Relaxed structures: I4/mcm Mo5Si3(110) on Cmcm LaRh(111)

3 cells of Mo5Si3(110) on 3 of LaRh(111), with [1-11] along [11-2]; the film is strained by +2.4% and −0.9% in the plane and −0.5% along its normal. The learned potential PET-MAD placed the film on the substrate, for up to three pairs of terminations. DFT then relaxed up to 6 Å on each side of the interface, with the rest of the substrate held and the rest of the film rigid, and the same atoms of each slab alone.

The interface (30 La, 60 Mo, 30 Rh and 36 Si atoms), relaxed in r2SCAN+rVV10:
156
Lattice="4.3236 5.9303 0 -12.7845 5.9303 0 0 0 40.32" pbc="T T F"
La -10.159 7.328 7.103
La -4.456 7.328 7.103
La 1.247 7.328 7.103
Rh -0.565 1.914 7.389
Rh -7.647 7.844 7.389
Rh -1.944 7.844 7.389
La -7.208 4.77 7.735
La -1.505 4.77 7.735
La -8.587 10.701 7.735
Rh -4.425 4.326 7.923
Rh 1.278 4.326 7.923
Rh -5.804 10.256 7.923
Rh -2.583 2.619 9.613
Rh -9.665 8.55 9.613
Rh -3.963 8.55 9.613
La 0.304 2.174 9.954
La -6.778 8.104 9.954
La -1.075 8.104 9.954
La -9.606 5.538 10.413
La -3.903 5.538 10.413
La 1.799 5.538 10.413
Rh -6.768 5.028 10.585
Rh -1.065 5.028 10.585
Rh -8.147 10.958 10.585
Rh -5.153 3.402 12.391
Rh 0.55 3.403 12.391
Rh -6.532 9.333 12.391
La -2.302 2.841 12.53
La -9.384 8.772 12.53
La -3.681 8.772 12.53
La -12.235 6.28 13.147
La -6.532 6.28 13.147
La -0.829 6.28 13.147
Rh -9.383 5.719 13.286
Rh -3.681 5.719 13.286
Rh 2.022 5.719 13.286
Rh -2.059 4.084 15.097
La -5.033 3.502 15.184
La 0.79 3.694 15.291
Rh -8.055 3.973 15.317
La -6.457 9.511 15.346
Rh -9.274 10.007 15.27
La -9.156 6.888 15.929
La -3.54 6.908 15.857
La -2.063 1.251 16.017
Rh -6.447 6.277 15.956
Rh -12.09 6.443 16.009
Rh -0.527 6.596 15.992
Rh -4.876 4.65 17.728
La -1.706 4.672 17.941
La -7.939 4.006 18.177
La -9.162 10.582 18.232
La -11.439 7.637 18.422
La -6.167 7.192 18.564
La -0.4 8.031 18.717
Rh 0.968 4.614 19.248
Rh -3.417 6.562 19.231
Rh -6.537 10.465 19.203
Rh -1.311 2.521 19.268
Rh -8.849 6.762 19.285
Si -5.103 4.806 20.1
Si 1.928 6.58 20.065
Si -7.983 8.772 20.195
Si -10.16 5.87 21.043
Si -2.974 7.92 21.015
Si -0.175 3.661 21.06
Mo -7.499 4.68 21.149
Mo 0.051 0.914 21.232
Mo -2.738 4.806 21.196
Mo -0.503 6.406 21.219
Mo -10.37 8.583 21.193
Mo -5.509 8.975 21.222
Mo -2.292 2.335 22.089
Mo -5.221 3.136 22.066
Mo 1.888 5.095 22.128
Mo -5.036 6.42 22.057
Mo -8.012 7.143 22.132
Mo -7.894 10.348 22.128
Mo 0.485 2.76 23.438
Mo -0.875 4.726 23.418
Mo -9.446 4.762 23.384
Mo -10.813 6.725 23.444
Mo -2.332 6.725 23.397
Mo -3.641 8.715 23.436
Si -0.695 0.462 23.496
Si -3.508 4.413 23.489
Si -6.782 5.101 23.453
Si 0.301 7.055 23.48
Si -6.281 8.369 23.492
Si -9.64 9.027 23.48
Mo -2.207 2.365 24.759
Mo -5.283 3.172 24.753
Mo 1.842 5.133 24.767
Mo -5.011 6.335 24.764
Mo -8.102 7.122 24.769
Mo -7.838 10.29 24.759
Si -0.184 3.764 25.723
Si -10.119 5.72 25.714
Si -2.98 7.707 25.715
Mo 0.092 1 25.828
Mo -7.579 4.551 25.828
Mo -2.729 4.954 25.828
Mo -0.435 6.528 25.828
Mo -10.399 8.505 25.828
Mo -5.549 8.907 25.828
Si -3.747 2.776 26.825
Si -5.156 4.753 26.822
Si 3.397 4.753 26.825
Si -6.567 6.729 26.825
Si 1.988 6.73 26.822
Si -7.976 8.707 26.822
Mo -1.321 2.974 27.819
Mo 0.972 4.552 27.821
Mo -8.993 6.529 27.821
Mo -4.141 6.927 27.819
Mo -1.849 8.506 27.821
Mo -6.961 10.881 27.819
Si 1.237 1.788 27.935
Si -1.583 5.741 27.935
Si -4.403 9.695 27.935
Mo -0.785 0.394 28.864
Mo -3.605 4.348 28.864
Mo -6.705 5.158 28.868
Mo 0.439 7.135 28.868
Mo -6.425 8.301 28.864
Mo -9.525 9.111 28.868
Si -2.112 2.446 30.194
Mo 0.543 2.773 30.198
Si -5.374 3.104 30.193
Mo -9.421 4.749 30.198
Mo -0.889 4.752 30.194
Si 1.77 5.081 30.193
Si -4.932 6.4 30.194
Mo -10.853 6.728 30.194
Mo -2.277 6.726 30.198
Si -8.194 7.058 30.193
Mo -3.709 8.705 30.194
Si -7.753 10.353 30.194
Mo -0.801 0.486 31.561
Mo -3.622 4.439 31.561
Mo -6.68 5.064 31.558
Mo 0.464 7.041 31.558
Mo -6.442 8.393 31.561
Mo -9.501 9.018 31.558
Si 1.247 1.781 32.544
Mo -1.323 2.998 32.492
Mo 0.997 4.523 32.49
Si -1.573 5.735 32.544
Mo -8.968 6.5 32.49
Mo -4.143 6.951 32.492
Mo -1.824 8.476 32.49
Si -4.394 9.688 32.544
Mo -6.964 10.905 32.492
Si -3.736 2.773 33.422
Si 3.408 4.75 33.422
Si -6.556 6.726 33.422

The strained slab of I4/mcm Mo5Si3(110) alone (60 Mo and 36 Si atoms), relaxed in r2SCAN+rVV10:
96
Lattice="4.3236 5.9303 0 -12.7845 5.9303 0 0 0 26.88" pbc="T T F"
Si -5.156 4.7 6.841
Si 1.988 6.676 6.841
Si -7.976 8.653 6.841
Si -0.174 3.711 7.646
Si -10.138 5.688 7.646
Si -2.994 7.665 7.646
Mo 0.064 0.967 7.813
Mo -7.556 4.478 7.813
Mo -2.756 4.921 7.813
Mo -0.412 6.455 7.813
Mo -10.376 8.431 7.813
Mo -5.576 8.874 7.813
Mo -2.279 2.419 8.71
Mo -5.212 3.027 8.71
Mo 1.932 5.003 8.71
Mo -5.1 6.372 8.71
Mo -8.032 6.98 8.71
Mo -7.92 10.326 8.71
Mo 0.49 2.72 10.044
Mo -9.474 4.697 10.044
Mo -0.838 4.702 10.044
Mo -10.802 6.679 10.044
Mo -2.33 6.674 10.044
Mo -3.658 8.656 10.044
Si -0.689 0.429 10.086
Si -3.509 4.382 10.086
Si -6.803 5.017 10.086
Si 0.341 6.994 10.086
Si -6.329 8.336 10.086
Si -9.623 8.97 10.086
Mo -2.203 2.334 11.375
Mo -5.289 3.112 11.375
Mo 1.855 5.088 11.375
Mo -5.023 6.287 11.375
Mo -8.109 7.065 11.375
Mo -7.843 10.241 11.375
Si -0.174 3.711 12.335
Si -10.138 5.688 12.335
Si -2.994 7.664 12.335
Mo 0.09 0.947 12.441
Mo -7.581 4.498 12.441
Mo -2.731 4.9 12.441
Mo -0.437 6.475 12.441
Mo -10.401 8.451 12.441
Mo -5.551 8.854 12.441
Si -3.749 2.723 13.439
Si -5.158 4.7 13.435
Si 3.395 4.7 13.439
Si -6.569 6.676 13.439
Si 1.986 6.677 13.435
Si -7.978 8.654 13.435
Mo -1.322 2.921 14.432
Mo 0.97 4.499 14.434
Mo -8.994 6.476 14.434
Mo -4.143 6.874 14.432
Mo -1.85 8.453 14.434
Mo -6.963 10.828 14.432
Si 1.235 1.735 14.548
Si -1.585 5.688 14.548
Si -4.405 9.642 14.548
Mo -3.607 4.294 15.477
Mo -6.706 5.104 15.482
Mo 3.537 6.271 15.477
Mo 0.438 7.081 15.482
Mo -6.427 8.248 15.477
Mo -9.527 9.058 15.482
Si -2.114 2.393 16.807
Mo 0.541 2.719 16.811
Si -5.376 3.051 16.806
Mo -9.423 4.696 16.811
Mo -0.89 4.698 16.808
Si 1.768 5.028 16.806
Si -4.934 6.346 16.807
Mo -10.855 6.675 16.808
Mo -2.279 6.673 16.811
Si -8.196 7.005 16.806
Mo -3.711 8.652 16.808
Si -7.754 10.3 16.807
Mo -0.803 0.432 18.175
Mo -3.623 4.386 18.175
Mo -6.682 5.011 18.171
Mo 0.462 6.988 18.171
Mo -6.444 8.339 18.175
Mo -9.502 8.964 18.171
Mo -1.325 2.944 19.105
Mo 0.995 4.47 19.104
Mo -8.969 6.446 19.104
Mo -4.145 6.898 19.105
Mo -1.826 8.423 19.104
Mo -6.966 10.851 19.105
Si 1.245 1.728 19.158
Si -1.575 5.681 19.158
Si -4.395 9.635 19.158
Si -3.738 2.72 20.035
Si 3.406 4.696 20.035
Si -6.558 6.673 20.035

The interface (30 La, 60 Mo, 30 Rh and 36 Si atoms), relaxed in r2SCAN+rVV10:
156
Lattice="4.3236 5.9303 0 -12.7845 5.9303 0 0 0 40.32" pbc="T T F"
La -10.159 7.328 7.362
La -4.456 7.328 7.362
La 1.247 7.328 7.362
Rh -0.565 1.914 7.648
Rh -7.647 7.844 7.648
Rh -1.944 7.844 7.648
La -7.208 4.77 7.994
La -1.505 4.77 7.994
La -8.587 10.701 7.994
Rh -4.425 4.326 8.183
Rh 1.278 4.326 8.183
Rh -5.804 10.256 8.183
Rh -2.583 2.619 9.872
Rh -9.665 8.55 9.872
Rh -3.963 8.55 9.872
La 0.304 2.174 10.213
La -6.778 8.104 10.213
La -1.075 8.104 10.213
La -9.606 5.538 10.672
La -3.903 5.538 10.672
La 1.799 5.538 10.672
Rh -6.768 5.028 10.845
Rh -1.065 5.028 10.845
Rh -8.147 10.958 10.845
Rh -5.153 3.402 12.651
Rh 0.55 3.403 12.651
Rh -6.532 9.333 12.651
La -2.302 2.841 12.79
La -9.384 8.772 12.79
La -3.681 8.772 12.79
La -12.235 6.28 13.406
La -6.532 6.28 13.406
La -0.829 6.28 13.406
Rh -9.383 5.719 13.545
Rh -3.681 5.719 13.545
Rh 2.022 5.719 13.545
La 0.663 3.468 15.413
La -5 3.843 15.397
Rh -7.959 4.052 15.378
La -6.583 9.503 15.611
Rh -2.124 4.033 15.673
Rh -9.357 9.928 15.663
La -9.216 6.714 16.039
La -2.247 1.118 16.071
La -3.504 7.052 16.104
Rh -12.101 6.588 16.347
Rh -6.264 6.358 16.503
Rh -0.971 7.7 17.014
La -0.708 5.281 18.086
La -7.447 4.12 18.214
Rh -6.341 10.704 18.412
La -10.8 8.245 18.458
La -8.989 11.078 18.546
Rh -0.917 2.348 18.625
La -3.739 3.29 18.812
Rh -4.253 6.181 18.762
La -6.795 7.705 18.826
Rh 1.484 6.136 19.411
Rh -1.803 7.809 19.787
Rh -8.846 6.115 19.9
Si -2.686 5.726 20.517
Si -4.092 7.821 20.477
Si -5.409 9.824 20.505
Si -1.235 3.78 20.599
Si -11.166 5.883 20.576
Si 0.134 1.786 20.669
Si 2.271 4.795 21.427
Mo -2.333 1.616 21.635
Si -4.896 2.798 21.599
Mo -7.329 4.061 21.608
Mo -5.162 5.575 21.557
Mo -0.214 5.96 21.561
Mo -10.14 8.069 21.64
Mo -7.97 9.58 21.608
Si -7.605 6.825 21.685
Mo -2.883 4.17 22.539
Mo -5.641 8.161 22.522
Mo -0.046 0.198 22.59
Mo 0.289 3.442 22.621
Mo -9.688 5.397 22.631
Mo -2.596 7.347 22.587
Mo -5.539 3.802 23.933
Si -1.06 5.452 23.919
Mo 1.608 5.78 23.9
Si -4.371 6.124 23.923
Si -10.996 7.423 23.939
Mo 0.149 7.751 23.931
Si -3.849 9.393 23.914
Mo -9.816 9.76 23.925
Si -7.16 10.066 23.949
Si -1.549 2.186 23.957
Mo -6.98 5.794 23.951
Mo -8.359 7.781 23.954
Mo 0.003 0.265 25.265
Mo 0.242 3.415 25.273
Mo -2.828 4.22 25.26
Mo -9.709 5.39 25.272
Mo -2.582 7.364 25.265
Mo -5.634 8.169 25.253
Si -4.859 2.826 26.206
Si 2.284 4.803 26.206
Si -7.68 6.779 26.206
Mo -2.301 1.637 26.319
Mo -7.415 4.016 26.319
Mo -5.121 5.59 26.319
Mo -0.271 5.993 26.319
Mo -10.235 7.969 26.319
Mo -7.941 9.544 26.319
Si 0.122 1.839 27.313
Si -1.289 3.815 27.317
Si -11.253 5.792 27.317
Si -2.698 5.792 27.313
Si -4.109 7.769 27.317
Si -5.518 9.746 27.313
Mo -3.709 3.617 28.314
Mo 1.137 4.012 28.314
Mo 3.435 5.593 28.314
Mo -8.827 5.989 28.314
Mo -6.529 7.57 28.314
Mo -1.683 7.966 28.314
Si -6.269 4.806 28.39
Si 0.875 6.783 28.39
Si -9.089 8.76 28.39
Mo -1.434 2.239 29.365
Mo -1.134 5.391 29.36
Mo -4.255 6.192 29.365
Mo -11.099 7.368 29.36
Mo -3.955 9.344 29.36
Mo -7.075 10.146 29.365
Si -0.101 0.23 30.691
Si 0.354 3.447 30.693
Mo -5.569 3.82 30.67
Si -2.921 4.184 30.691
Si -9.61 5.424 30.693
Mo -6.964 5.787 30.673
Mo 1.575 5.797 30.67
Si -2.466 7.4 30.693
Mo -8.39 7.774 30.67
Mo 0.18 7.763 30.673
Si -5.741 8.137 30.691
Mo -9.784 9.74 30.673
Mo -1.501 2.203 31.999
Mo -1.059 5.426 32
Mo -4.321 6.156 31.999
Mo -11.023 7.402 32
Mo -3.879 9.379 32
Mo -7.141 10.11 31.999
Mo -3.851 3.53 32.873
Mo 1.29 4.094 32.877
Mo 3.293 5.506 32.873
Mo -8.674 6.07 32.877
Mo -6.671 7.483 32.873
Mo -1.531 8.047 32.877
Si -6.261 4.8 33.084
Si 0.883 6.776 33.084
Si -9.081 8.753 33.084

The strained slab of I4/mcm Mo5Si3(110) alone (60 Mo and 36 Si atoms), relaxed in r2SCAN+rVV10:
96
Lattice="4.3236 5.9303 0 -12.7845 5.9303 0 0 0 25.6" pbc="T T F"
Si 0.131 1.841 6.6
Si -1.28 3.817 6.574
Si -11.244 5.794 6.574
Si -2.69 5.794 6.6
Si -4.101 7.771 6.574
Si -5.51 9.748 6.6
Si -4.852 2.828 7.503
Si 2.292 4.805 7.503
Si -7.673 6.782 7.503
Mo -2.344 1.625 7.583
Mo -7.359 4.032 7.584
Mo -5.164 5.579 7.583
Mo -0.215 6.009 7.584
Mo -10.179 7.986 7.584
Mo -7.985 9.532 7.583
Mo -0.035 0.225 8.567
Mo 0.294 3.455 8.567
Mo -2.855 4.178 8.567
Mo -9.67 5.432 8.567
Mo -2.526 7.409 8.567
Mo -5.675 8.132 8.567
Si -1.537 2.174 9.902
Mo -5.531 3.81 9.903
Si -1.025 5.459 9.902
Mo -6.995 5.799 9.903
Mo 1.613 5.787 9.903
Si -4.357 6.128 9.901
Si -10.989 7.435 9.902
Mo -8.351 7.764 9.903
Mo 0.149 7.776 9.903
Si -3.845 9.412 9.902
Mo -9.815 9.753 9.903
Si -7.177 10.081 9.902
Mo 0.012 0.267 11.231
Mo 0.246 3.412 11.232
Mo -2.809 4.221 11.232
Mo -9.718 5.389 11.232
Mo -2.574 7.366 11.232
Mo -5.629 8.174 11.232
Si -4.854 2.828 12.178
Si 2.29 4.805 12.178
Si -7.674 6.781 12.178
Mo -2.295 1.639 12.292
Mo -7.409 4.018 12.291
Mo -5.116 5.592 12.292
Mo -0.265 5.994 12.291
Mo -10.23 7.971 12.291
Mo -7.936 9.546 12.292
Si 0.128 1.841 13.285
Si -1.283 3.817 13.289
Si -11.248 5.793 13.289
Si -2.693 5.794 13.285
Si -4.104 7.77 13.289
Si -5.513 9.748 13.285
Mo -3.704 3.618 14.287
Mo 1.143 4.014 14.286
Mo 3.44 5.595 14.287
Mo -8.822 5.991 14.286
Mo -6.524 7.572 14.287
Mo -1.678 7.968 14.286
Si -6.263 4.808 14.363
Si 0.88 6.785 14.363
Si -9.084 8.761 14.363
Mo -1.429 2.241 15.338
Mo -1.129 5.393 15.332
Mo -4.249 6.194 15.338
Mo -11.093 7.37 15.332
Mo -3.949 9.346 15.332
Mo -7.069 10.148 15.338
Mo -5.564 3.822 16.642
Mo -6.959 5.788 16.645
Mo 1.58 5.799 16.642
Mo -8.384 7.776 16.642
Mo 0.185 7.765 16.645
Mo -9.779 9.742 16.645
Si -0.095 0.232 16.663
Si 0.36 3.449 16.666
Si -2.916 4.186 16.663
Si -9.604 5.425 16.666
Si -2.461 7.402 16.666
Si -5.736 8.139 16.663
Mo -1.495 2.204 17.972
Mo -1.053 5.428 17.972
Mo -4.316 6.158 17.972
Mo -11.018 7.404 17.972
Mo -3.874 9.381 17.972
Mo -7.136 10.111 17.972
Mo -3.846 3.531 18.845
Mo 1.295 4.095 18.849
Mo 3.298 5.508 18.845
Mo -8.669 6.072 18.849
Mo -6.666 7.485 18.845
Mo -1.525 8.049 18.849
Si -6.255 4.801 19.057
Si 0.888 6.778 19.057
Si -9.076 8.755 19.057

The interface (30 La, 60 Mo, 30 Rh and 36 Si atoms), relaxed in r2SCAN+rVV10:
156
Lattice="4.3236 5.9303 0 -12.7845 5.9303 0 0 0 40.32" pbc="T T F"
La -10.159 7.328 7.208
La -4.456 7.328 7.208
La 1.247 7.328 7.208
Rh -0.565 1.914 7.495
Rh -7.647 7.844 7.495
Rh -1.944 7.844 7.495
La -7.208 4.77 7.841
La -1.505 4.77 7.841
La -8.587 10.701 7.841
Rh -4.425 4.326 8.029
Rh 1.278 4.326 8.029
Rh -5.804 10.256 8.029
Rh -2.583 2.619 9.719
Rh -9.665 8.55 9.719
Rh -3.963 8.55 9.719
La 0.304 2.174 10.059
La -6.778 8.104 10.059
La -1.075 8.104 10.059
La -9.606 5.538 10.519
La -3.903 5.538 10.519
La 1.799 5.538 10.519
Rh -6.768 5.028 10.691
Rh -1.065 5.028 10.691
Rh -8.147 10.958 10.691
Rh -5.153 3.402 12.497
Rh 0.55 3.403 12.497
Rh -6.532 9.333 12.497
La -2.302 2.841 12.636
La -9.384 8.772 12.636
La -3.681 8.772 12.636
La -12.235 6.28 13.253
La -6.532 6.28 13.253
La -0.829 6.28 13.253
Rh -9.383 5.719 13.392
Rh -3.681 5.719 13.392
Rh 2.022 5.719 13.392
Rh -9.171 10.062 15.205
Rh -2.252 3.965 15.298
La -5.1 3.607 15.37
Rh -7.939 4.008 15.363
La -6.36 9.531 15.363
La 0.678 3.57 15.45
La -9.218 7.035 15.948
La -2.163 1.074 15.973
La -3.527 6.783 15.962
Rh -0.732 6.255 16.09
Rh -6.372 6.435 16.233
Rh -11.997 6.58 16.206
Rh 0.885 4.806 18.134
La -8.726 10.502 18.063
La -7.754 4.702 18.316
La -0.753 7.691 18.361
La -1.897 4.153 18.482
Rh -8.33 7.669 18.561
La -5.407 7.883 18.567
Rh -5.077 4.937 18.661
Rh -2.209 1.199 18.838
La 1.253 1.984 18.867
Rh -10.151 5.054 19.357
Rh -3.015 6.908 19.485
Si -3.498 2.04 20.838
Mo 1.025 5.068 20.756
Si -6.388 5.913 20.814
Mo -6.065 3.155 20.887
Mo -3.912 4.727 20.942
Mo -8.968 7.042 20.91
Mo -6.853 8.696 20.927
Si -9.334 9.778 20.901
Mo -1.095 0.655 20.968
Mo -1.262 6.481 21.718
Mo -7.23 11.281 21.71
Mo -8.463 4.523 21.753
Mo -4.381 7.328 21.838
Mo 1.465 2.53 21.881
Mo -1.49 3.339 21.866
Si 0.247 4.632 23.149
Si -0.25 1.268 23.228
Mo -4.265 2.946 23.197
Mo -5.702 4.929 23.16
Mo 2.863 4.899 23.214
Si -3.039 5.278 23.178
Si -9.751 6.508 23.195
Mo -7.105 6.877 23.189
Mo 1.435 6.909 23.156
Si -2.566 8.531 23.157
Mo -8.547 8.851 23.201
Si -5.914 9.223 23.17
Mo 1.545 2.543 24.494
Mo -1.545 3.344 24.463
Mo -8.434 4.497 24.457
Mo -1.277 6.492 24.474
Mo -4.369 7.307 24.466
Mo -7.199 11.239 24.491
Si -3.582 1.941 25.448
Si -6.404 5.895 25.447
Mo -6.15 3.128 25.541
Mo -3.85 4.726 25.534
Mo 0.992 5.103 25.544
Mo -6.666 8.67 25.547
Si -9.212 9.855 25.466
Mo -1.045 0.774 25.551
Mo -8.965 7.075 25.551
Si -0.018 2.936 26.544
Si -9.982 4.912 26.544
Si -1.427 4.913 26.54
Si -11.391 6.89 26.54
Si -2.838 6.889 26.544
Si -4.247 8.867 26.54
Mo -2.443 2.735 27.539
Mo -7.556 5.11 27.538
Mo -5.264 6.689 27.539
Mo -0.412 7.087 27.538
Mo -10.376 9.064 27.538
Mo -8.084 10.642 27.539
Si -4.998 3.924 27.654
Si 2.146 5.901 27.654
Si -7.818 7.878 27.654
Mo -0.157 1.361 28.576
Mo 0.125 4.509 28.574
Mo -2.978 5.315 28.576
Mo -9.839 6.485 28.574
Mo -2.695 8.462 28.574
Mo -5.798 9.268 28.576
Si 1.629 2.586 29.924
Mo -4.293 2.937 29.911
Si -1.656 3.281 29.924
Si -8.335 4.562 29.924
Mo -5.702 4.909 29.912
Mo 2.85 4.913 29.911
Si -1.191 6.539 29.924
Mo -7.114 6.89 29.911
Mo 1.442 6.886 29.912
Si -4.476 7.234 29.924
Mo -8.522 8.863 29.912
Si -7.296 11.188 29.924
Mo -0.189 1.339 31.29
Mo 0.164 4.531 31.29
Mo -3.009 5.293 31.29
Mo -9.8 6.508 31.29
Mo -2.656 8.484 31.29
Mo -5.83 9.246 31.29
Mo -2.454 2.717 32.27
Si -4.992 3.92 32.281
Mo -7.526 5.128 32.268
Si 2.152 5.897 32.281
Mo -5.274 6.671 32.27
Mo -0.382 7.105 32.268
Si -7.813 7.874 32.281
Mo -10.346 9.081 32.268
Mo -8.094 10.624 32.27
Si -0.008 2.938 33.286
Si -9.972 4.915 33.286
Si -1.423 4.911 33.275
Si -11.388 6.888 33.275
Si -2.829 6.891 33.286
Si -4.244 8.865 33.275

The strained slab of I4/mcm Mo5Si3(110) alone (60 Mo and 36 Si atoms), relaxed in r2SCAN+rVV10:
96
Lattice="4.3236 5.9303 0 -12.7845 5.9303 0 0 0 25.6" pbc="T T F"
Si -3.543 1.921 6.495
Si -6.363 5.874 6.495
Si -9.183 9.828 6.495
Mo -1.128 0.646 6.729
Mo -5.962 3.194 6.728
Mo -3.948 4.599 6.729
Mo 1.182 5.171 6.728
Mo -8.782 7.148 6.728
Mo -6.768 8.553 6.729
Mo 1.606 2.552 7.652
Mo -1.548 3.267 7.652
Mo -8.358 4.529 7.652
Mo -1.214 6.506 7.652
Mo -4.368 7.221 7.652
Mo -7.188 11.174 7.652
Si -0.204 1.281 8.915
Si 0.261 4.538 8.916
Si -3.024 5.234 8.915
Si -9.703 6.515 8.916
Si -2.559 8.492 8.916
Si -5.845 9.188 8.915
Mo -4.224 2.911 8.954
Mo -5.684 4.885 8.955
Mo 2.92 4.888 8.954
Mo -7.044 6.864 8.954
Mo 1.46 6.862 8.955
Mo -8.504 8.838 8.955
Mo 1.566 2.511 10.244
Mo -1.51 3.308 10.244
Mo -8.398 4.487 10.245
Mo -1.254 6.464 10.245
Mo -4.331 7.261 10.244
Mo -7.151 11.215 10.244
Si -3.544 1.921 11.226
Si -6.364 5.875 11.226
Si -9.185 9.828 11.226
Mo -0.974 0.748 11.294
Mo -6.114 3.093 11.294
Mo -3.794 4.702 11.294
Mo 1.03 5.07 11.294
Mo -8.935 7.047 11.294
Mo -6.615 8.655 11.294
Si 0.026 2.909 12.314
Si -9.938 4.886 12.314
Si -1.383 4.887 12.311
Si -11.347 6.863 12.311
Si -2.794 6.863 12.314
Si -4.203 8.84 12.311
Mo -2.399 2.709 13.31
Mo -7.512 5.084 13.308
Mo -5.219 6.662 13.31
Mo -0.368 7.061 13.308
Mo -10.332 9.037 13.308
Mo -8.04 10.616 13.31
Si -4.954 3.898 13.424
Si 2.19 5.875 13.424
Si -7.774 7.851 13.424
Mo -0.113 1.335 14.347
Mo 0.169 4.482 14.344
Mo -2.933 5.288 14.347
Mo -9.795 6.459 14.344
Mo -2.651 8.436 14.344
Mo -5.754 9.242 14.347
Si 1.673 2.559 15.695
Mo -4.249 2.91 15.681
Si -1.612 3.254 15.695
Si -8.291 4.536 15.695
Mo -5.658 4.883 15.683
Mo 2.895 4.887 15.681
Si -1.147 6.513 15.695
Mo -7.07 6.864 15.681
Mo 1.486 6.86 15.683
Si -4.432 7.208 15.695
Mo -8.478 8.836 15.683
Si -7.252 11.161 15.695
Mo -0.145 1.313 17.061
Mo 0.209 4.504 17.06
Mo -2.965 5.266 17.061
Mo -9.756 6.481 17.06
Mo -2.612 8.458 17.06
Mo -5.785 9.22 17.061
Mo -2.409 2.691 18.041
Mo -7.482 5.101 18.039
Mo -5.23 6.644 18.041
Mo -0.338 7.078 18.039
Mo -10.302 9.055 18.039
Mo -8.05 10.598 18.041
Si -4.948 3.894 18.051
Si 2.196 5.871 18.051
Si -7.768 7.847 18.051
Si -1.379 4.885 19.045
Si -11.343 6.862 19.045
Si -4.199 8.838 19.045
Si 0.036 2.911 19.056
Si -9.928 4.888 19.056
Si -2.784 6.865 19.056
